Relaxed structures: Fm-3m LiF(100) on C2/c Li3TaO4(001)

9 cells of LiF(100) on 2 of Li3TaO4(001), with [01-1] along [100]; the film is strained by +0.5% and +0.2% in the plane and +0.0% along its normal. The learned potential PET-MAD placed the film on the substrate, for up to three pairs of terminations. DFT then relaxed up to 6 Å on each side of the interface, with the rest of the substrate held and the rest of the film rigid, and the same atoms of each slab alone.

The interface (81 F, 141 Li, 80 O and 20 Ta atoms), relaxed in r2SCAN+rVV10:
322
Lattice="5.9516 5.9714 0 -5.9912 5.9714 0 0 0 51.2" pbc="T T F"
O -0.949 3.635 6.867
O -3.479 6.938 6.911
O 2.492 6.938 6.911
O -0.969 9.607 6.867
Li 0.892 2.075 7.072
Li 0.328 5.115 7.148
Li -2.321 5.215 7.119
Li 3.65 5.215 7.119
Li 0.873 8.047 7.072
Li 0.308 11.086 7.148
O -0.701 0.812 7.277
Ta -2.029 2.138 7.341
O -0.721 6.783 7.277
Ta -2.049 8.109 7.341
O -3.65 3.66 7.354
O 2.321 3.66 7.354
O -2.255 2.321 9.223
O 0.756 5.145 9.21
Li -3.846 6.714 9.193
Li 2.125 6.714 9.193
O -2.275 8.293 9.223
O 0.736 11.117 9.21
Li -0.452 0.715 9.292
O 0.841 2.291 9.346
Ta 2.016 3.764 9.252
Li -0.472 6.687 9.292
O 0.821 8.263 9.346
Ta 1.996 9.735 9.252
Li -0.775 3.753 9.437
O -2.344 5.139 9.383
O 3.627 5.139 9.383
Li -0.795 9.725 9.437
O -3.632 3.819 11.249
O 2.339 3.819 11.249
Li 0.757 1.998 11.335
Ta -2.261 5.429 11.345
Ta 3.711 5.429 11.345
O -0.824 6.645 11.289
O 5.147 6.645 11.289
Li 0.737 7.97 11.335
Li -2.291 8.23 11.289
Li 3.681 8.23 11.289
O -0.828 3.833 11.444
O -3.675 6.668 11.405
O 2.296 6.668 11.405
O -0.848 9.804 11.444
Li -5.246 5.319 11.454
Li 0.726 5.319 11.454
Li 2.236 3.648 13.319
O -2.173 5.127 13.309
O 3.798 5.127 13.309
Li 2.216 9.62 13.319
O 0.669 2.297 13.352
Ta -0.755 3.532 13.399
Li -3.76 6.976 13.407
Li 2.211 6.976 13.407
O 0.65 8.268 13.352
Ta -0.775 9.503 13.399
O -2.179 2.3 13.455
O 0.639 5.145 13.498
Li -0.758 6.706 13.502
Li 5.213 6.706 13.502
O -2.199 8.271 13.455
O 0.619 11.117 13.498
O -0.673 3.829 15.365
Li -2.239 5.22 15.36
Li 3.733 5.22 15.36
O -3.809 6.656 15.407
O 2.163 6.656 15.407
O -0.693 9.8 15.365
Li 0.829 2.236 15.544
O -3.796 3.807 15.511
O 2.175 3.807 15.511
Ta -5.036 5.227 15.463
Ta 0.936 5.227 15.463
Li -2.519 8.221 15.456
Li 0.809 8.208 15.544
Li 3.452 8.221 15.456
O -0.645 0.669 15.553
O -0.665 6.641 15.553
Li -0.844 3.74 17.434
O 0.63 5.307 17.424
Li -0.864 9.711 17.434
O 0.61 11.278 17.424
Li -3.487 3.726 17.522
Li 2.484 3.726 17.522
Ta -0.97 6.72 17.514
Ta 5.001 6.72 17.514
O -2.21 8.14 17.467
O 3.761 8.14 17.467
O 0.658 2.147 17.613
O -2.198 5.292 17.57
O 3.774 5.292 17.57
Li -3.768 6.727 17.617
Li 2.204 6.727 17.617
O 0.639 8.119 17.613
O -0.654 0.831 19.48
O 2.164 3.676 19.523
Li -5.248 5.242 19.476
Li 0.723 5.242 19.476
O -0.674 6.802 19.48
O 2.144 9.648 19.523
Ta 0.74 2.445 19.579
O -0.685 3.679 19.626
Li -2.246 4.971 19.571
Li 3.725 4.971 19.571
Ta 0.72 8.416 19.579
O -0.704 9.651 19.626
Li -2.251 2.328 19.659
O -3.833 6.82 19.669
O 2.139 6.82 19.669
Li -2.271 8.299 19.659
O 0.805 2.14 21.53
Li 5.205 6.633 21.528
O 0.805 8.115 21.54
O -2.333 5.266 21.59
O 3.639 5.29 21.581
Ta -3.744 6.508 21.625
Ta 2.21 6.535 21.635
Li -0.757 6.626 21.554
Li -0.767 9.94 21.639
Li 2.257 3.723 21.681
Li -0.778 3.956 21.65
O -5.176 5.287 21.694
O 0.803 5.287 21.688
O -2.373 8.125 21.717
O 3.607 8.12 21.767
Li 2.216 9.674 21.752
Li 0.75 2.245 23.471
Li 3.826 5.192 23.602
O -3.693 6.835 23.575
O 2.316 6.776 23.624
O -0.858 9.653 23.647
O -0.798 3.617 23.657
Li 0.49 5.242 23.691
O -0.792 6.773 23.706
Ta -2.026 8.172 23.705
Li 0.473 11.192 23.733
O -0.785 0.792 23.811
Ta -2.043 2.192 23.765
O -3.651 3.647 23.836
O 2.304 3.672 23.807
Li -2.196 5.186 23.767
Li 0.764 8.246 23.759
O -2.352 8.169 25.59
O -2.308 2.304 25.687
Ta 2.043 3.763 25.707
Li -0.846 3.876 25.717
O 0.738 5.133 25.687
Li -3.71 6.707 25.653
Li 1.972 6.783 25.711
Li -0.307 0.852 25.816
Ta -3.829 3.864 25.783
O -2.343 5.149 25.786
O -5.162 5.186 25.762
Li -0.842 6.473 25.805
O 0.867 8.387 25.914
Li -0.811 9.701 25.972
O 0.958 2.286 26.223
O 3.444 4.713 26.446
F -3.364 3.852 27.887
Li 1.065 2.045 28.289
F 1.13 4.071 28.535
Li 3.158 4.179 28.485
F -0.99 5.946 28.528
Li -2.967 6.093 28.517
F -0.98 2.114 28.577
Li -0.752 4.024 28.649
F -4.954 6.042 28.607
F -2.925 8.002 28.575
Li 2.974 7.969 28.592
F -0.934 9.99 28.637
Li 1.053 6.032 28.672
Li 5 6.048 28.679
F 3.024 6.11 28.723
F 0.961 7.938 28.739
Li -0.976 7.999 28.665
Li 0.893 9.969 28.707
F -2.946 5.965 30.536
Li -2.985 8.034 30.521
Li -0.923 2.054 30.561
F 1.047 2.066 30.6
F -0.98 4.04 30.552
Li 1.11 4.008 30.565
F 3.05 4.045 30.606
Li -0.974 6.018 30.584
F 1.011 5.987 30.628
Li 3.022 6.037 30.618
F 5.023 6.038 30.612
Li -4.93 6.071 30.554
F -0.991 7.994 30.618
Li 1.018 7.99 30.621
F 3.018 8.084 30.596
Li -0.992 9.999 30.613
F 1.048 10.009 30.606
Li -2.953 4.035 30.759
Li 1.049 2.047 32.575
F -0.946 2.053 32.582
F -2.939 4.039 32.619
Li -0.928 4.032 32.596
F 1.04 4.031 32.596
Li 3.031 4.027 32.582
F -4.93 6.026 32.58
Li -2.952 6.043 32.595
F -0.97 6.012 32.585
Li 1.025 6.011 32.59
F 3.024 6.034 32.586
Li 5.023 6.033 32.583
F -2.958 8.006 32.579
Li -0.979 8.007 32.585
F 1.025 8.013 32.588
Li 3.022 8.008 32.6
F -0.967 10.005 32.591
Li 1.002 10.012 32.6
Li -0.945 2.042 34.575
F 1.046 2.042 34.575
Li -2.942 4.032 34.575
F -0.951 4.032 34.575
Li 1.039 4.032 34.575
F 3.03 4.032 34.575
Li -4.939 6.023 34.575
F -2.948 6.023 34.575
Li -0.958 6.023 34.575
F 1.032 6.023 34.575
Li 3.023 6.023 34.575
F 5.013 6.023 34.575
Li -2.955 8.013 34.575
F -0.965 8.013 34.575
Li 1.026 8.013 34.575
F 3.016 8.013 34.575
Li -0.971 10.004 34.575
F 1.019 10.004 34.575
F -0.945 2.042 36.558
Li 1.046 2.042 36.558
F -2.942 4.032 36.558
Li -0.951 4.032 36.558
F 1.039 4.032 36.558
Li 3.03 4.032 36.558
F -4.939 6.023 36.558
Li -2.948 6.023 36.558
F -0.958 6.023 36.558
Li 1.032 6.023 36.558
F 3.023 6.023 36.558
Li 5.013 6.023 36.558
F -2.955 8.013 36.558
Li -0.965 8.013 36.558
F 1.026 8.013 36.558
Li 3.016 8.013 36.558
F -0.971 10.004 36.558
Li 1.019 10.004 36.558
Li -0.945 2.042 38.54
F 1.046 2.042 38.54
Li -2.942 4.032 38.54
F -0.951 4.032 38.54
Li 1.039 4.032 38.54
F 3.03 4.032 38.54
Li -4.939 6.023 38.54
F -2.948 6.023 38.54
Li -0.958 6.023 38.54
F 1.032 6.023 38.54
Li 3.023 6.023 38.54
F 5.013 6.023 38.54
Li -2.955 8.013 38.54
F -0.965 8.013 38.54
Li 1.026 8.013 38.54
F 3.016 8.013 38.54
Li -0.971 10.004 38.54
F 1.019 10.004 38.54
F -0.945 2.042 40.523
Li 1.046 2.042 40.523
F -2.942 4.032 40.523
Li -0.951 4.032 40.523
F 1.039 4.032 40.523
Li 3.03 4.032 40.523
F -4.939 6.023 40.523
Li -2.948 6.023 40.523
F -0.958 6.023 40.523
Li 1.032 6.023 40.523
F 3.023 6.023 40.523
Li 5.013 6.023 40.523
F -2.955 8.013 40.523
Li -0.965 8.013 40.523
F 1.026 8.013 40.523
Li 3.016 8.013 40.523
F -0.971 10.004 40.523
Li 1.019 10.004 40.523
Li -0.939 2.043 42.519
F 1.047 2.042 42.508
Li -2.937 4.034 42.519
F -0.95 4.032 42.508
Li 1.044 4.034 42.519
F 3.031 4.032 42.508
Li -4.934 6.024 42.519
F -2.947 6.023 42.508
Li -0.953 6.024 42.519
F 1.034 6.023 42.508
Li 3.028 6.024 42.519
F 5.015 6.023 42.508
Li -2.95 8.014 42.519
F -0.963 8.013 42.508
Li 1.031 8.014 42.519
F 3.018 8.013 42.508
Li -0.966 10.005 42.519
F 1.021 10.004 42.508
Li 1.048 2.04 44.448
Li -0.949 4.031 44.448
Li 3.032 4.031 44.448
Li -2.946 6.021 44.448
Li 1.035 6.021 44.448
Li 5.016 6.021 44.448
Li -0.962 8.011 44.448
Li 3.019 8.011 44.448
Li 1.022 10.002 44.448
F -0.942 2.042 44.53
F -2.939 4.033 44.53
F 1.042 4.033 44.53
F -4.936 6.023 44.53
F -0.955 6.023 44.53
F 3.026 6.023 44.53
F -2.952 8.014 44.53
F 1.029 8.014 44.53
F -0.968 10.004 44.53

The strained slab of Fm-3m LiF(100) alone (81 F and 81 Li atoms), relaxed in r2SCAN+rVV10:
162
Lattice="5.9516 5.9714 0 -5.9912 5.9714 0 0 0 30.24" pbc="T T F"
F -0.811 1.963 7.162
Li 1.178 1.96 7.221
Li 3.164 3.95 7.221
F -2.808 3.954 7.162
Li -0.817 3.952 7.223
F 1.173 3.953 7.162
F -4.806 5.944 7.162
Li -2.814 5.942 7.221
F -0.824 5.944 7.162
Li 1.169 5.942 7.221
F 3.157 5.944 7.162
Li 5.147 5.942 7.221
F -2.821 7.934 7.162
Li -0.83 7.932 7.222
F 1.16 7.934 7.162
Li 3.151 7.935 7.221
F -0.837 9.925 7.162
Li 1.153 9.923 7.221
Li -0.812 1.962 9.159
F 1.179 1.963 9.17
Li -2.809 3.954 9.158
F -0.818 3.953 9.17
Li 1.172 3.952 9.157
F 3.164 3.953 9.169
Li -4.806 5.943 9.157
F -2.815 5.944 9.169
Li -0.824 5.943 9.156
F 1.166 5.944 9.169
Li 3.157 5.943 9.156
F 5.147 5.944 9.169
Li -2.822 7.934 9.157
F -0.831 7.934 9.169
Li 1.159 7.933 9.158
F 3.15 7.934 9.17
Li -0.838 9.924 9.158
F 1.153 9.925 9.169
F -0.812 1.964 11.152
Li 1.179 1.961 11.153
F -2.809 3.954 11.153
Li -0.819 3.953 11.152
F 1.172 3.954 11.152
Li 3.161 3.953 11.152
F -4.806 5.945 11.153
Li -2.816 5.942 11.153
F -0.825 5.944 11.152
Li 1.166 5.943 11.153
F 3.156 5.944 11.153
Li 5.145 5.944 11.153
F -2.822 7.935 11.152
Li -0.833 7.934 11.153
F 1.159 7.935 11.153
Li 3.148 7.934 11.153
F -0.838 9.925 11.152
Li 1.15 9.924 11.153
Li -0.813 1.964 13.139
F 1.178 1.964 13.139
Li -2.81 3.954 13.139
F -0.819 3.954 13.139
Li 1.171 3.954 13.139
F 3.162 3.954 13.139
Li -4.807 5.945 13.139
F -2.816 5.945 13.139
Li -0.826 5.945 13.139
F 1.165 5.945 13.139
Li 3.155 5.945 13.139
F 5.145 5.945 13.139
Li -2.823 7.935 13.139
F -0.833 7.935 13.139
Li 1.158 7.935 13.139
F 3.148 7.935 13.139
Li -0.839 9.926 13.139
F 1.151 9.926 13.139
F -0.813 1.964 15.122
Li 1.178 1.964 15.122
F -2.81 3.954 15.122
Li -0.819 3.954 15.122
F 1.171 3.954 15.122
Li 3.162 3.954 15.122
F -4.807 5.945 15.122
Li -2.816 5.945 15.122
F -0.826 5.945 15.122
Li 1.165 5.945 15.122
F 3.155 5.945 15.122
Li 5.145 5.945 15.122
F -2.823 7.935 15.122
Li -0.833 7.935 15.122
F 1.158 7.935 15.122
Li 3.148 7.935 15.122
F -0.839 9.926 15.122
Li 1.151 9.926 15.122
Li -0.813 1.964 17.105
F 1.178 1.964 17.105
Li -2.81 3.954 17.105
F -0.819 3.954 17.105
Li 1.171 3.954 17.105
F 3.162 3.954 17.105
Li -4.807 5.945 17.105
F -2.816 5.945 17.105
Li -0.826 5.945 17.105
F 1.165 5.945 17.105
Li 3.155 5.945 17.105
F 5.145 5.945 17.105
Li -2.823 7.935 17.105
F -0.833 7.935 17.105
Li 1.158 7.935 17.105
F 3.148 7.935 17.105
Li -0.839 9.926 17.105
F 1.151 9.926 17.105
F -0.813 1.964 19.088
Li 1.178 1.964 19.088
F -2.81 3.954 19.088
Li -0.819 3.954 19.088
F 1.171 3.954 19.088
Li 3.162 3.954 19.088
F -4.807 5.945 19.088
Li -2.816 5.945 19.088
F -0.826 5.945 19.088
Li 1.165 5.945 19.088
F 3.155 5.945 19.088
Li 5.145 5.945 19.088
F -2.823 7.935 19.088
Li -0.833 7.935 19.088
F 1.158 7.935 19.088
Li 3.148 7.935 19.088
F -0.839 9.926 19.088
Li 1.151 9.926 19.088
Li -0.807 1.965 21.083
F 1.179 1.964 21.072
Li -2.804 3.956 21.083
F -0.818 3.954 21.072
Li 1.176 3.956 21.083
F 3.163 3.954 21.072
Li -4.802 5.946 21.083
F -2.815 5.945 21.072
Li -0.821 5.946 21.083
F 1.166 5.945 21.072
Li 3.16 5.946 21.083
F 5.147 5.945 21.072
Li -2.818 7.936 21.083
F -0.831 7.935 21.072
Li 1.163 7.936 21.083
F 3.15 7.935 21.072
Li -0.834 9.927 21.083
F 1.153 9.926 21.072
Li 1.181 1.962 23.013
Li -0.816 3.953 23.013
Li 3.164 3.953 23.013
Li -2.813 5.943 23.013
Li 1.167 5.943 23.013
Li 5.148 5.943 23.013
Li -0.83 7.934 23.013
Li 3.151 7.934 23.013
Li 1.154 9.924 23.013
F -0.81 1.964 23.094
F -2.807 3.955 23.094
F 1.174 3.955 23.094
F -4.804 5.945 23.094
F -0.823 5.945 23.094
F 3.158 5.945 23.094
F -2.82 7.936 23.094
F 1.161 7.936 23.094
F -0.836 9.926 23.094

The interface (81 F, 141 Li, 80 O and 20 Ta atoms), relaxed in r2SCAN+rVV10:
322
Lattice="5.9516 5.9714 0 -5.9912 5.9714 0 0 0 51.2" pbc="T T F"
O 0.967 1.977 6.925
O -2.341 5.465 6.85
O 3.631 5.465 6.85
O 0.948 7.949 6.925
Li -0.744 0.831 7.056
Li 2.076 3.593 7.145
Li -0.764 6.803 7.056
Li 2.057 9.565 7.145
Li -0.892 4.143 7.156
Li -0.911 10.114 7.156
O -5.174 5.197 7.289
O 0.797 5.197 7.289
Ta -3.845 6.519 7.346
Ta 2.126 6.519 7.346
O -2.349 8.183 7.366
O 3.622 8.183 7.366
Li 0.748 2.277 9.178
O -0.812 3.726 9.225
O -3.658 6.741 9.229
O 2.314 6.741 9.229
Li 0.728 8.248 9.178
O -0.832 9.697 9.225
O -0.793 0.869 9.346
Ta -2.023 2.307 9.262
Li 0.451 5.229 9.3
O -0.812 6.841 9.346
Ta -2.043 8.278 9.262
Li 0.431 11.2 9.3
O -3.654 3.642 9.394
O 2.318 3.642 9.394
Li -2.142 5.285 9.472
Li 3.829 5.284 9.472
Li -0.503 0.767 11.35
O 0.794 5.15 11.302
Li -3.842 6.729 11.298
Li -0.523 6.738 11.35
Li 2.13 6.729 11.298
O -2.369 8.306 11.258
O 3.602 8.306 11.258
O 0.774 11.122 11.302
O 0.797 2.309 11.419
Ta 2.029 3.725 11.355
O 0.777 8.28 11.419
Ta 2.009 9.696 11.355
Li -0.767 3.742 11.468
O -2.329 5.137 11.458
O 3.643 5.137 11.458
Li -0.787 9.714 11.468
Li -2.251 2.259 13.315
O -3.647 3.819 13.32
O 2.324 3.819 13.32
Li -2.27 8.23 13.315
Li 0.752 1.988 13.411
Ta -2.254 5.432 13.419
Ta 3.718 5.433 13.419
O -0.829 6.665 13.363
O 5.142 6.665 13.363
Li 0.732 7.959 13.411
O -0.835 3.837 13.509
Li -5.244 5.316 13.499
Li 0.727 5.316 13.499
O -3.678 6.667 13.466
O 2.294 6.667 13.466
O -0.855 9.809 13.509
O 0.669 2.297 15.422
Li 2.236 3.648 15.389
O -2.173 5.127 15.379
O 3.798 5.127 15.379
O 0.65 8.268 15.422
Li 2.216 9.62 15.389
O -2.179 2.3 15.525
Ta -0.755 3.532 15.469
Li -3.76 6.976 15.477
Li 2.211 6.976 15.477
O -2.199 8.271 15.525
Ta -0.775 9.503 15.469
O 0.639 5.145 15.568
Li -0.758 6.706 15.572
Li 5.213 6.706 15.572
O 0.619 11.117 15.568
O -0.673 3.829 17.435
Li -2.239 5.22 17.431
Li 3.733 5.22 17.431
O -0.693 9.8 17.435
Ta -5.036 5.227 17.534
Ta 0.936 5.227 17.534
O -3.809 6.656 17.478
O 2.163 6.656 17.478
Li -2.519 8.221 17.526
Li 3.452 8.221 17.526
O -0.645 0.669 17.624
Li 0.829 2.236 17.614
O -3.796 3.807 17.581
O 2.175 3.807 17.581
O -0.665 6.641 17.624
Li 0.809 8.208 17.614
Li -0.844 3.74 19.504
O 0.63 5.307 19.495
O -2.21 8.14 19.538
O 3.761 8.14 19.538
Li -0.864 9.711 19.504
O 0.61 11.278 19.495
Li -3.487 3.726 19.593
Li 2.484 3.726 19.593
O -2.198 5.292 19.641
O 3.774 5.292 19.641
Ta -0.97 6.72 19.585
Ta 5.001 6.72 19.585
O 0.658 2.147 19.683
Li -3.768 6.727 19.688
Li 2.204 6.727 19.688
O 0.639 8.119 19.683
Li 0.746 5.234 21.541
O -0.672 6.792 21.54
O -0.668 0.835 21.55
Ta 0.735 2.435 21.646
O 2.151 3.686 21.604
Li -2.246 4.96 21.647
Ta 0.73 8.411 21.65
O 2.149 9.636 21.601
Li 0.68 11.215 21.563
O -0.686 3.671 21.712
Li 3.723 5.021 21.673
O -3.845 6.842 21.729
Li -2.281 8.305 21.692
O -0.701 9.64 21.697
Li -2.242 2.287 21.758
O 2.134 6.813 21.784
Li -0.809 6.594 23.458
O 0.838 2.162 23.622
O -2.335 5.307 23.621
O 0.762 8.097 23.611
Li 2.215 3.719 23.708
Li -0.76 3.957 23.745
O -5.208 5.267 23.723
O 3.591 5.258 23.73
Ta -3.813 6.497 23.713
Li -0.771 9.963 23.701
Li -3.688 3.712 23.767
O 0.751 5.281 23.827
Ta 2.174 6.513 23.78
Li 5.174 6.7 23.818
O -2.315 8.137 23.804
O 3.616 8.13 23.853
O -3.711 6.743 25.614
Li 0.826 8.385 25.617
O 2.201 6.845 25.694
Ta -2.081 8.261 25.698
O -0.762 9.611 25.696
Ta -2.174 2.38 25.804
O -3.648 3.683 25.805
O -0.843 3.704 25.777
Li -2.301 5.228 25.763
Li 3.895 5.23 25.829
Li 0.304 5.385 25.838
Li 0.776 10.943 25.821
Li 0.779 2.261 25.862
O 5.004 6.884 25.939
O 2.514 3.342 26.327
O -1.037 6.766 26.262
F 3.326 8.348 27.912
Li -1.083 6.548 28.3
Li -3.166 8.668 28.548
F 0.95 10.459 28.538
F 0.93 2.563 28.64
Li -3.03 4.624 28.557
F -1.043 4.571 28.618
F -3.077 6.541 28.594
Li 2.97 6.503 28.619
F 0.966 6.605 28.589
Li 0.735 8.523 28.62
F -1.155 8.579 28.562
Li -0.907 2.538 28.702
Li 0.955 4.582 28.68
F 2.94 4.637 28.714
Li -5.025 6.542 28.662
Li -1.075 10.539 28.694
F 4.985 6.477 28.754
F -3.044 4.499 30.548
Li -3.019 6.566 30.541
F -1.07 2.574 30.611
Li 0.965 2.564 30.62
Li -1.057 4.603 30.565
F 0.934 4.57 30.617
Li 2.933 4.572 30.625
F -5.01 6.53 30.627
Li 4.929 6.529 30.632
F -1.06 6.568 30.614
Li 0.909 6.56 30.567
F 2.922 6.613 30.605
Li -1.122 8.511 30.57
F 0.959 8.544 30.551
F -3.072 8.552 30.614
F -1.049 10.495 30.642
Li 0.935 10.522 30.591
Li 2.927 8.538 30.765
Li -1.029 2.575 32.609
F 0.941 2.568 32.6
Li -3.039 4.575 32.606
F -1.06 4.559 32.59
Li 0.93 4.567 32.592
F 2.927 4.568 32.596
Li -5.026 6.541 32.595
F -3.046 6.54 32.589
Li 2.917 6.542 32.61
F 4.914 6.548 32.598
Li -1.061 6.552 32.585
F 0.933 6.559 32.59
Li -3.055 8.533 32.592
F -1.064 8.536 32.607
Li 0.903 8.536 32.604
F 2.913 8.543 32.626
Li -1.064 10.516 32.6
F 0.931 10.517 32.594
F -1.048 2.566 34.585
Li 0.943 2.566 34.585
F -3.045 4.557 34.585
Li -1.054 4.557 34.585
F 0.936 4.557 34.585
Li 2.926 4.557 34.585
F -5.042 6.547 34.585
Li -3.051 6.547 34.585
F -1.061 6.547 34.585
Li 0.929 6.547 34.585
F 2.92 6.547 34.585
Li 4.91 6.547 34.585
F -3.058 8.538 34.585
Li -1.068 8.538 34.585
F 0.923 8.538 34.585
Li 2.913 8.538 34.585
F -1.074 10.528 34.585
Li 0.916 10.528 34.585
Li -1.048 2.566 36.568
F 0.943 2.566 36.568
Li -3.045 4.557 36.568
F -1.054 4.557 36.568
Li 0.936 4.557 36.568
F 2.926 4.557 36.568
Li -5.042 6.547 36.568
F -3.051 6.547 36.568
Li -1.061 6.547 36.568
F 0.929 6.547 36.568
Li 2.92 6.547 36.568
F 4.91 6.547 36.568
Li -3.058 8.538 36.568
F -1.068 8.538 36.568
Li 0.923 8.538 36.568
F 2.913 8.538 36.568
Li -1.074 10.528 36.568
F 0.916 10.528 36.568
F -1.048 2.566 38.551
Li 0.943 2.566 38.551
F -3.045 4.557 38.551
Li -1.054 4.557 38.551
F 0.936 4.557 38.551
Li 2.926 4.557 38.551
F -5.042 6.547 38.551
Li -3.051 6.547 38.551
F -1.061 6.547 38.551
Li 0.929 6.547 38.551
F 2.92 6.547 38.551
Li 4.91 6.547 38.551
F -3.058 8.538 38.551
Li -1.068 8.538 38.551
F 0.923 8.538 38.551
Li 2.913 8.538 38.551
F -1.074 10.528 38.551
Li 0.916 10.528 38.551
Li -1.048 2.566 40.534
F 0.943 2.566 40.534
Li -3.045 4.557 40.534
F -1.054 4.557 40.534
Li 0.936 4.557 40.534
F 2.926 4.557 40.534
Li -5.042 6.547 40.534
F -3.051 6.547 40.534
Li -1.061 6.547 40.534
F 0.929 6.547 40.534
Li 2.92 6.547 40.534
F 4.91 6.547 40.534
Li -3.058 8.538 40.534
F -1.068 8.538 40.534
Li 0.923 8.538 40.534
F 2.913 8.538 40.534
Li -1.074 10.528 40.534
F 0.916 10.528 40.534
F -1.046 2.566 42.518
Li 0.948 2.567 42.529
F -3.043 4.557 42.518
Li -1.049 4.558 42.529
F 0.937 4.557 42.518
Li 2.932 4.558 42.529
F -5.04 6.547 42.518
Li -3.046 6.548 42.529
F -1.06 6.547 42.518
Li 0.935 6.548 42.529
F 2.921 6.547 42.518
Li 4.916 6.548 42.529
F -3.057 8.537 42.518
Li -1.062 8.539 42.529
F 0.924 8.537 42.518
Li 2.918 8.539 42.529
F -1.073 10.528 42.518
Li 0.922 10.529 42.529
Li -1.045 2.565 44.459
F 0.945 2.567 44.54
Li -3.042 4.555 44.459
F -1.052 4.557 44.54
Li 0.939 4.555 44.459
F 2.929 4.557 44.54
Li -5.039 6.545 44.459
F -3.049 6.548 44.54
Li -1.058 6.545 44.459
F 0.932 6.548 44.54
Li 2.923 6.545 44.459
F 4.913 6.548 44.54
Li -3.055 8.536 44.459
F -1.065 8.538 44.54
Li 0.926 8.536 44.459
F 2.916 8.538 44.54
Li -1.071 10.526 44.459
F 0.919 10.528 44.54
